Relaxed structures from a DFT study of EtCp adsorbed on Si-terminated NiSi2(111)

They can include metastable forms and reference structures, such as a clean host or a free molecule. Learned potentials proposed many of the starting structures, and made any amorphous part.

A slab (C7H9Ni36Si72), relaxed in rev-vdW-DF2 with the first 54 atoms held:
124
Lattice="11.5344 0 0 -5.7672 9.9891 0 0 0 27.5" pbc="T T F"
Si 0 2.22 6
Si 3.845 2.22 6
Si 7.69 2.22 6
Si -1.922 5.55 6
Si 1.922 5.55 6
Si 5.767 5.55 6
Si -3.845 8.879 6
Si 0 8.879 6
Si 3.845 8.879 6
Ni 1.922 1.11 6.785
Ni 5.767 1.11 6.785
Ni 9.612 1.11 6.785
Ni 0 4.44 6.785
Ni 3.845 4.44 6.785
Ni 7.69 4.44 6.785
Ni -1.922 7.769 6.785
Ni 1.922 7.769 6.785
Ni 5.767 7.769 6.785
Si 0 0 7.57
Si 3.845 0 7.57
Si 7.69 0 7.57
Si -1.922 3.33 7.57
Si 1.922 3.33 7.57
Si 5.767 3.33 7.57
Si -3.845 6.659 7.57
Si 0 6.659 7.57
Si 3.845 6.659 7.57
Si 1.922 1.11 9.139
Si 5.767 1.11 9.139
Si 9.612 1.11 9.139
Si 0 4.44 9.139
Si 3.845 4.44 9.139
Si 7.69 4.44 9.139
Si -1.922 7.769 9.139
Si 1.922 7.769 9.139
Si 5.767 7.769 9.139
Ni 0 0 9.924
Ni 3.845 0 9.924
Ni 7.69 0 9.924
Ni -1.922 3.33 9.924
Ni 1.922 3.33 9.924
Ni 5.767 3.33 9.924
Ni -3.845 6.659 9.924
Ni 0 6.659 9.924
Ni 3.845 6.659 9.924
Si 0 2.22 10.709
Si 3.845 2.22 10.709
Si 7.69 2.22 10.709
Si -1.922 5.55 10.709
Si 1.922 5.55 10.709
Si 5.767 5.55 10.709
Si -3.845 8.879 10.709
Si 0 8.879 10.709
Si 3.845 8.879 10.709
Si -1.911 3.31 12.266
Si 1.961 3.333 12.273
Si 5.813 3.32 12.284
Si -3.824 6.626 12.268
Si 0.033 6.641 12.28
Si 3.877 6.644 12.281
Si -1.869 9.964 12.275
Si 1.956 9.966 12.281
Si 5.78 9.96 12.264
Ni 0.004 2.215 13.036
Ni -1.904 5.522 13.047
Ni -3.815 8.827 13.04
Ni 3.906 2.216 13.063
Ni 7.728 2.192 13.089
Ni 1.96 5.536 13.069
Ni 5.798 5.537 13.09
Ni 0.04 8.855 13.068
Ni 3.884 8.861 13.07
Si 1.947 1.085 13.577
Si 0.027 4.433 13.828
Si -1.879 7.734 13.831
Si 5.817 1.077 13.88
Si 9.651 1.082 13.888
Si 3.882 4.433 13.883
Si 7.72 4.414 13.875
Si 1.969 7.753 13.875
Si 5.8 7.751 13.891
Si 0.065 2.195 15.416
Si -1.876 5.516 15.426
Si -3.778 8.85 15.421
Si 3.984 2.232 15.475
Si 7.776 2.171 15.483
Si 1.98 5.537 15.472
Si 5.821 5.552 15.484
Si 0.075 8.838 15.472
Si 3.9 8.847 15.475
Ni 2.059 1.122 15.747
Ni 0.045 4.42 16.117
Ni -1.861 7.726 16.123
Ni 5.852 1.059 16.201
Ni 9.732 1.065 16.215
Ni 3.898 4.435 16.204
Ni 7.74 4.405 16.184
Ni 1.988 7.741 16.186
Ni 5.844 7.796 16.218
Si 1.941 3.206 16.848
Si 0.281 0.098 16.95
Si -1.847 3.304 16.895
Si 5.816 3.292 16.929
Si -3.774 6.642 16.896
Si 0.045 6.623 16.895
Si 3.919 6.658 16.934
Si -1.958 9.979 16.855
Si 2.014 9.96 16.936
C 1.375 0.743 18.475
C 2.843 0.19 18.599
C 1.595 2.291 18.594
H 0.72 2.819 19.007
H -2.887 9.167 19.033
H 3.162 4.494 19.314
H 0.862 0.439 19.411
C 3.518 1.236 19.41
C 2.83 2.404 19.425
H 4.489 1.076 19.881
H 5.373 3.51 20.024
C 3.205 3.694 20.082
C 4.574 3.71 20.755
H 2.416 3.959 20.81
H 4.772 4.691 21.208
H 4.642 2.95 21.547

A slab (C7H9Ni36Si72), relaxed in rev-vdW-DF2 with the first 54 atoms held:
124
Lattice="11.5344 0 0 -5.7672 9.9891 0 0 0 27.5" pbc="T T F"
Si 0 2.22 6
Si 3.845 2.22 6
Si 7.69 2.22 6
Si -1.922 5.55 6
Si 1.922 5.55 6
Si 5.767 5.55 6
Si -3.845 8.879 6
Si 0 8.879 6
Si 3.845 8.879 6
Ni 1.922 1.11 6.785
Ni 5.767 1.11 6.785
Ni 9.612 1.11 6.785
Ni 0 4.44 6.785
Ni 3.845 4.44 6.785
Ni 7.69 4.44 6.785
Ni -1.922 7.769 6.785
Ni 1.922 7.769 6.785
Ni 5.767 7.769 6.785
Si 0 0 7.57
Si 3.845 0 7.57
Si 7.69 0 7.57
Si -1.922 3.33 7.57
Si 1.922 3.33 7.57
Si 5.767 3.33 7.57
Si -3.845 6.659 7.57
Si 0 6.659 7.57
Si 3.845 6.659 7.57
Si 1.922 1.11 9.139
Si 5.767 1.11 9.139
Si 9.612 1.11 9.139
Si 0 4.44 9.139
Si 3.845 4.44 9.139
Si 7.69 4.44 9.139
Si -1.922 7.769 9.139
Si 1.922 7.769 9.139
Si 5.767 7.769 9.139
Ni 0 0 9.924
Ni 3.845 0 9.924
Ni 7.69 0 9.924
Ni -1.922 3.33 9.924
Ni 1.922 3.33 9.924
Ni 5.767 3.33 9.924
Ni -3.845 6.659 9.924
Ni 0 6.659 9.924
Ni 3.845 6.659 9.924
Si 0 2.22 10.709
Si 3.845 2.22 10.709
Si 7.69 2.22 10.709
Si -1.922 5.55 10.709
Si 1.922 5.55 10.709
Si 5.767 5.55 10.709
Si -3.845 8.879 10.709
Si 0 8.879 10.709
Si 3.845 8.879 10.709
Si -1.877 3.32 12.284
Si 1.934 3.311 12.267
Si 5.806 3.333 12.273
Si -3.813 6.644 12.281
Si 0.021 6.627 12.268
Si 3.878 6.642 12.28
Si -5.734 9.967 12.281
Si -1.909 9.96 12.264
Si 1.975 9.964 12.275
Ni 3.849 2.215 13.036
Ni 1.941 5.523 13.048
Ni 0.029 8.828 13.041
Ni 0.038 2.193 13.089
Ni 7.751 2.216 13.063
Ni -1.891 5.537 13.089
Ni 5.805 5.536 13.069
Ni -3.806 8.861 13.07
Ni 3.885 8.855 13.068
Si 5.792 1.086 13.579
Si 3.872 4.434 13.827
Si 1.966 7.735 13.833
Si 1.961 1.082 13.886
Si 9.662 1.077 13.881
Si 0.03 4.415 13.874
Si 7.727 4.433 13.882
Si -1.89 7.751 13.89
Si 5.813 7.753 13.875
Si 3.91 2.196 15.415
Si 1.97 5.517 15.427
Si 0.068 8.85 15.421
Si 0.084 2.172 15.483
Si 7.829 2.232 15.476
Si 5.824 5.539 15.472
Si -1.869 5.551 15.483
Si -3.79 8.848 15.473
Si 3.919 8.839 15.473
Ni 5.903 1.122 15.75
Ni 3.89 4.422 16.116
Ni 1.984 7.727 16.125
Ni 2.041 1.065 16.213
Ni 9.695 1.06 16.203
Ni 0.051 4.406 16.183
Ni 7.743 4.436 16.203
Ni 5.832 7.742 16.186
Ni -1.846 7.795 16.216
Si 5.787 3.209 16.844
Si 4.121 0.096 16.944
Si -1.872 3.293 16.932
Si 1.998 3.305 16.894
Si 0.071 6.643 16.895
Si 3.89 6.623 16.897
Si -3.771 6.659 16.933
Si -5.675 9.96 16.935
Si 1.886 9.981 16.864
C 5.211 0.74 18.47
C 6.675 0.185 18.608
C 5.429 2.288 18.588
H 4.543 2.809 18.982
H 0.941 9.158 19.033
H 7.417 4.374 19.297
H 4.691 0.442 19.405
C 7.333 1.228 19.434
C 6.651 2.4 19.438
H 8.295 1.073 19.928
C 7.067 3.681 20.089
H 5.123 4.678 20.227
H 7.939 3.489 20.734
C 5.953 4.374 20.882
H 6.335 5.282 21.369
H 5.546 3.712 21.662

A slab (C7H9Ni36Si72), relaxed in rev-vdW-DF2 with the first 54 atoms held:
124
Lattice="11.5344 0 0 -5.7672 9.9891 0 0 0 27.5" pbc="T T F"
Si 0 2.22 6
Si 3.845 2.22 6
Si 7.69 2.22 6
Si -1.922 5.55 6
Si 1.922 5.55 6
Si 5.767 5.55 6
Si -3.845 8.879 6
Si 0 8.879 6
Si 3.845 8.879 6
Ni 1.922 1.11 6.785
Ni 5.767 1.11 6.785
Ni 9.612 1.11 6.785
Ni 0 4.44 6.785
Ni 3.845 4.44 6.785
Ni 7.69 4.44 6.785
Ni -1.922 7.769 6.785
Ni 1.922 7.769 6.785
Ni 5.767 7.769 6.785
Si 0 0 7.57
Si 3.845 0 7.57
Si 7.69 0 7.57
Si -1.922 3.33 7.57
Si 1.922 3.33 7.57
Si 5.767 3.33 7.57
Si -3.845 6.659 7.57
Si 0 6.659 7.57
Si 3.845 6.659 7.57
Si 1.922 1.11 9.139
Si 5.767 1.11 9.139
Si 9.612 1.11 9.139
Si 0 4.44 9.139
Si 3.845 4.44 9.139
Si 7.69 4.44 9.139
Si -1.922 7.769 9.139
Si 1.922 7.769 9.139
Si 5.767 7.769 9.139
Ni 0 0 9.924
Ni 3.845 0 9.924
Ni 7.69 0 9.924
Ni -1.922 3.33 9.924
Ni 1.922 3.33 9.924
Ni 5.767 3.33 9.924
Ni -3.845 6.659 9.924
Ni 0 6.659 9.924
Ni 3.845 6.659 9.924
Si 0 2.22 10.709
Si 3.845 2.22 10.709
Si 7.69 2.22 10.709
Si -1.922 5.55 10.709
Si 1.922 5.55 10.709
Si 5.767 5.55 10.709
Si -3.845 8.879 10.709
Si 0 8.879 10.709
Si 3.845 8.879 10.709
Si -1.891 3.31 12.273
Si 1.954 3.313 12.274
Si 5.802 3.311 12.265
Si -3.813 6.638 12.272
Si 0.034 6.64 12.277
Si 3.877 6.643 12.274
Si -5.736 9.969 12.278
Si -1.887 9.968 12.273
Si 1.958 9.966 12.274
Ni 3.889 2.204 13.05
Ni 0.031 2.202 13.061
Ni 7.721 2.197 13.062
Ni -1.89 5.526 13.06
Ni 1.962 5.529 13.063
Ni 5.8 5.524 13.063
Ni -3.81 8.853 13.059
Ni 0.038 8.86 13.063
Ni 3.881 8.858 13.071
Si 1.962 1.089 13.812
Si 9.649 1.088 13.847
Si -1.883 7.746 13.848
Si 5.806 7.745 13.847
Si 5.803 1.087 13.86
Si 0.038 4.419 13.854
Si 3.881 4.416 13.862
Si 7.725 4.415 13.851
Si 1.961 7.747 13.861
Si 3.907 2.196 15.426
Si 7.746 2.181 15.441
Si -1.873 5.513 15.44
Si 5.817 5.523 15.442
Si 0.06 8.851 15.448
Si 0.054 2.194 15.461
Si 1.982 5.516 15.451
Si -3.786 8.844 15.453
Si 3.9 8.846 15.476
Ni 1.993 1.09 16.079
Ni 9.666 1.078 16.138
Ni 5.826 7.737 16.139
Ni 5.821 1.077 16.173
Ni 0.054 4.416 16.16
Ni 3.899 4.407 16.175
Ni 7.736 4.404 16.157
Ni -1.861 7.73 16.153
Ni 1.973 7.735 16.168
Si -1.872 3.293 16.88
Si 1.968 3.269 16.902
Si 5.818 3.296 16.869
Si -3.797 6.628 16.883
Si 0.053 6.627 16.876
Si 3.912 6.636 16.904
Si -5.674 9.975 16.946
Si -1.897 9.963 16.871
Si 1.989 9.964 16.907
C 0.166 0.007 18.918
H -0.683 2.098 19.231
H -3.957 8.453 19.241
H 5.052 9.39 19.189
C 0.164 1.423 19.345
C -4.275 9.489 19.349
H -1.466 8.618 19.532
H 4.257 1.153 19.786
C 2.222 0.532 19.882
C 1.392 1.725 19.864
H 1.705 2.701 20.238
C 3.621 0.504 20.42
C -1.524 9.103 20.52
H -0.504 9.16 20.923
H -2.117 8.45 21.178
H 3.622 0.99 21.413

A slab (C7H9Ni36Si72), relaxed in rev-vdW-DF2 with the first 54 atoms held:
124
Lattice="11.5344 0 0 -5.7672 9.9891 0 0 0 27.5" pbc="T T F"
Si 0 2.22 6
Si 3.845 2.22 6
Si 7.69 2.22 6
Si -1.922 5.55 6
Si 1.922 5.55 6
Si 5.767 5.55 6
Si -3.845 8.879 6
Si 0 8.879 6
Si 3.845 8.879 6
Ni 1.922 1.11 6.785
Ni 5.767 1.11 6.785
Ni 9.612 1.11 6.785
Ni 0 4.44 6.785
Ni 3.845 4.44 6.785
Ni 7.69 4.44 6.785
Ni -1.922 7.769 6.785
Ni 1.922 7.769 6.785
Ni 5.767 7.769 6.785
Si 0 0 7.57
Si 3.845 0 7.57
Si 7.69 0 7.57
Si -1.922 3.33 7.57
Si 1.922 3.33 7.57
Si 5.767 3.33 7.57
Si -3.845 6.659 7.57
Si 0 6.659 7.57
Si 3.845 6.659 7.57
Si 1.922 1.11 9.139
Si 5.767 1.11 9.139
Si 9.612 1.11 9.139
Si 0 4.44 9.139
Si 3.845 4.44 9.139
Si 7.69 4.44 9.139
Si -1.922 7.769 9.139
Si 1.922 7.769 9.139
Si 5.767 7.769 9.139
Ni 0 0 9.924
Ni 3.845 0 9.924
Ni 7.69 0 9.924
Ni -1.922 3.33 9.924
Ni 1.922 3.33 9.924
Ni 5.767 3.33 9.924
Ni -3.845 6.659 9.924
Ni 0 6.659 9.924
Ni 3.845 6.659 9.924
Si 0 2.22 10.709
Si 3.845 2.22 10.709
Si 7.69 2.22 10.709
Si -1.922 5.55 10.709
Si 1.922 5.55 10.709
Si 5.767 5.55 10.709
Si -3.845 8.879 10.709
Si 0 8.879 10.709
Si 3.845 8.879 10.709
Si -1.892 3.309 12.281
Si 1.947 3.306 12.282
Si 5.804 3.31 12.271
Si -3.816 6.64 12.267
Si 0.034 6.638 12.268
Si 3.882 6.643 12.271
Si -5.738 9.972 12.28
Si -1.892 9.972 12.269
Si 1.962 9.973 12.279
Ni 0.033 8.858 13.041
Ni 0.018 2.191 13.094
Ni 3.884 2.204 13.056
Ni 7.725 2.203 13.076
Ni -1.894 5.536 13.05
Ni 1.966 5.532 13.052
Ni 5.802 5.525 13.064
Ni -3.81 8.854 13.055
Ni 3.885 8.857 13.075
Si 1.963 1.085 13.825
Si 5.803 1.087 13.848
Si 0.036 4.426 13.818
Si 1.959 7.747 13.846
Si 5.809 7.744 13.847
Si -1.883 7.75 13.835
Si 9.635 1.079 13.888
Si 3.885 4.418 13.861
Si 7.73 4.422 13.852
Si 3.905 2.204 15.438
Si -1.862 5.55 15.432
Si 2 5.515 15.433
Si 5.836 5.518 15.446
Si -3.761 8.836 15.436
Si 0.04 8.838 15.4
Si 0.036 2.179 15.489
Si 7.743 2.202 15.464
Si 3.914 8.835 15.461
Ni 1.992 1.08 16.107
Ni 0.068 4.429 16.094
Ni 5.845 7.739 16.147
Ni 9.617 1.048 16.217
Ni 5.818 1.082 16.157
Ni 3.916 4.413 16.174
Ni 7.767 4.417 16.156
Ni -1.85 7.748 16.156
Ni 1.981 7.73 16.155
Si 1.915 9.92 16.829
Si -1.822 3.343 16.898
Si 1.964 3.297 16.897
Si 5.841 3.311 16.914
Si -3.778 6.63 16.905
Si 0.06 6.615 16.876
Si 3.922 6.632 16.908
Si -5.663 9.955 16.895
Si -1.875 9.966 16.876
C 9.693 1.091 18.328
C 11.026 0.408 18.692
C 9.85 2.585 18.688
H 8.843 0.634 18.86
H 2.245 0.671 19.227
C -0.351 2.662 19.337
H 9.027 3.001 19.294
H 5.16 9.459 19.264
C 0.291 1.466 19.377
H 0.043 3.589 19.757
H 2.572 3.094 19.87
C 1.608 1.145 20.002
C 2.349 2.323 20.624
H 1.447 0.351 20.755
H 3.305 1.993 21.056
H 1.759 2.792 21.425

A slab (C7H9Ni36Si72), relaxed in rev-vdW-DF2 with the first 54 atoms held:
124
Lattice="11.5344 0 0 -5.7672 9.9891 0 0 0 27.5" pbc="T T F"
Si 0 2.22 6
Si 3.845 2.22 6
Si 7.69 2.22 6
Si -1.922 5.55 6
Si 1.922 5.55 6
Si 5.767 5.55 6
Si -3.845 8.879 6
Si 0 8.879 6
Si 3.845 8.879 6
Ni 1.922 1.11 6.785
Ni 5.767 1.11 6.785
Ni 9.612 1.11 6.785
Ni 0 4.44 6.785
Ni 3.845 4.44 6.785
Ni 7.69 4.44 6.785
Ni -1.922 7.769 6.785
Ni 1.922 7.769 6.785
Ni 5.767 7.769 6.785
Si 0 0 7.57
Si 3.845 0 7.57
Si 7.69 0 7.57
Si -1.922 3.33 7.57
Si 1.922 3.33 7.57
Si 5.767 3.33 7.57
Si -3.845 6.659 7.57
Si 0 6.659 7.57
Si 3.845 6.659 7.57
Si 1.922 1.11 9.139
Si 5.767 1.11 9.139
Si 9.612 1.11 9.139
Si 0 4.44 9.139
Si 3.845 4.44 9.139
Si 7.69 4.44 9.139
Si -1.922 7.769 9.139
Si 1.922 7.769 9.139
Si 5.767 7.769 9.139
Ni 0 0 9.924
Ni 3.845 0 9.924
Ni 7.69 0 9.924
Ni -1.922 3.33 9.924
Ni 1.922 3.33 9.924
Ni 5.767 3.33 9.924
Ni -3.845 6.659 9.924
Ni 0 6.659 9.924
Ni 3.845 6.659 9.924
Si 0 2.22 10.709
Si 3.845 2.22 10.709
Si 7.69 2.22 10.709
Si -1.922 5.55 10.709
Si 1.922 5.55 10.709
Si 5.767 5.55 10.709
Si -3.845 8.879 10.709
Si 0 8.879 10.709
Si 3.845 8.879 10.709
Si -1.898 3.306 12.283
Si 1.96 3.312 12.271
Si 5.799 3.307 12.281
Si -3.811 6.638 12.268
Si 0.035 6.643 12.271
Si 3.874 6.639 12.267
Si -5.737 9.972 12.268
Si -1.883 9.973 12.279
Si 1.952 9.97 12.28
Ni -3.812 8.858 13.041
Ni 0.041 2.206 13.055
Ni 3.881 2.203 13.075
Ni 7.709 2.189 13.094
Ni -1.881 5.531 13.055
Ni 1.955 5.529 13.064
Ni 5.798 5.533 13.052
Ni 0.039 8.856 13.074
Ni 3.88 8.851 13.053
Si 1.959 1.087 13.847
Si 9.656 1.083 13.822
Si 3.882 4.424 13.846
Si 7.726 4.423 13.824
Si -1.886 7.747 13.847
Si 5.807 7.749 13.835
Si 5.791 1.078 13.885
Si 0.039 4.42 13.862
Si 1.964 7.747 13.851
Si 0.065 2.208 15.437
Si -1.85 5.511 15.437
Si 1.986 5.53 15.445
Si 5.827 5.548 15.434
Si -3.808 8.84 15.399
Si 3.931 8.836 15.434
Si 3.897 2.206 15.46
Si 7.731 2.174 15.491
Si 0.067 8.836 15.459
Ni 9.694 1.077 16.099
Ni 3.913 4.426 16.146
Ni 7.754 4.417 16.105
Ni 5.77 1.047 16.212
Ni 1.976 1.083 16.157
Ni 0.07 4.418 16.174
Ni -1.867 7.729 16.156
Ni 5.84 7.746 16.156
Ni 1.998 7.752 16.155
Si -1.928 9.92 16.825
Si -1.873 3.287 16.906
Si 1.994 3.313 16.91
Si 5.846 3.34 16.89
Si -3.787 6.617 16.87
Si 0.076 6.638 16.909
Si 3.908 6.636 16.906
Si -5.719 9.967 16.882
Si 2.039 9.972 16.901
C 5.831 1.083 18.321
C 7.201 0.47 18.689
C 5.902 2.579 18.686
H 5.009 0.578 18.855
H 5.026 2.956 19.237
H 7.797 4.768 19.199
H 1.376 9.532 19.284
C 7.92 1.583 19.357
C 7.208 2.739 19.39
H 8.914 1.468 19.795
C 7.628 4.031 20.01
H 8.6 3.895 20.51
H 5.654 4.856 20.476
C 6.598 4.614 20.986
H 6.978 5.543 21.434
H 6.374 3.908 21.8
